Relaxed crystal structures

Mg3Pt2Hg (P4/mmm), relaxed in r2SCAN:
{"group": "P4/mmm", "cell": {"a": 3.056, "c": 10.993}, "sites": [["Mg", "1a", 0, 0, 0], ["Mg", "2g", 0, 0, 0.3025], ["Pt", "2h", 0.5, 0.5, 0.1547], ["Hg", "1d", 0.5, 0.5, 0.5]]}

LiMgPtSn (F-43m), relaxed in r2SCAN:
{"group": "F-43m", "cell": {"a": 6.439}, "sites": [["Sn", "4a", 0, 0, 0], ["Mg", "4b", 0.5, 0.5, 0.5], ["Pt", "4c", 0.25, 0.25, 0.25], ["Li", "4d", 0.75, 0.75, 0.75]]}

LiMgPtSi (F-43m), relaxed in r2SCAN:
{"group": "F-43m", "cell": {"a": 6.083}, "sites": [["Si", "4a", 0, 0, 0], ["Mg", "4b", 0.5, 0.5, 0.5], ["Pt", "4c", 0.25, 0.25, 0.25], ["Li", "4d", 0.75, 0.75, 0.75]]}

MgPtAl2 (Fm-3m), relaxed in r2SCAN:
{"group": "Fm-3m", "cell": {"a": 6.236}, "sites": [["Pt", "4a", 0, 0, 0], ["Mg", "4b", 0.5, 0.5, 0.5], ["Al", "8c", 0.25, 0.25, 0.25]]}

Li2MgPt (Fm-3m), relaxed in PBE:
{"group": "Fm-3m", "cell": {"a": 6.182}, "sites": [["Pt", "4a", 0, 0, 0], ["Mg", "4b", 0.5, 0.5, 0.5], ["Li", "8c", 0.25, 0.25, 0.25]]}

Mg2PtBe (P63/mmc), relaxed in r2SCAN:
{"group": "P6_3/mmc", "cell": {"a": 4.068, "c": 9.013}, "sites": [["Mg", "4f", "1/3", "2/3", 0.5894], ["Pt", "2c", "1/3", "2/3", 0.25], ["Be", "2b", 0, 0, 0.25]]}

Mg3Pt2Be3 (R-3m), relaxed in r2SCAN:
{"group": "R-3m", "cell": {"a": 4.708, "c": 17.957}, "sites": [["Be", "9e", 0.5, 0, 0], ["Mg", "6c", 0, 0, 0.0841], ["Mg", "3b", 0, 0, 0.5], ["Pt", "6c", 0, 0, 0.2323]]}
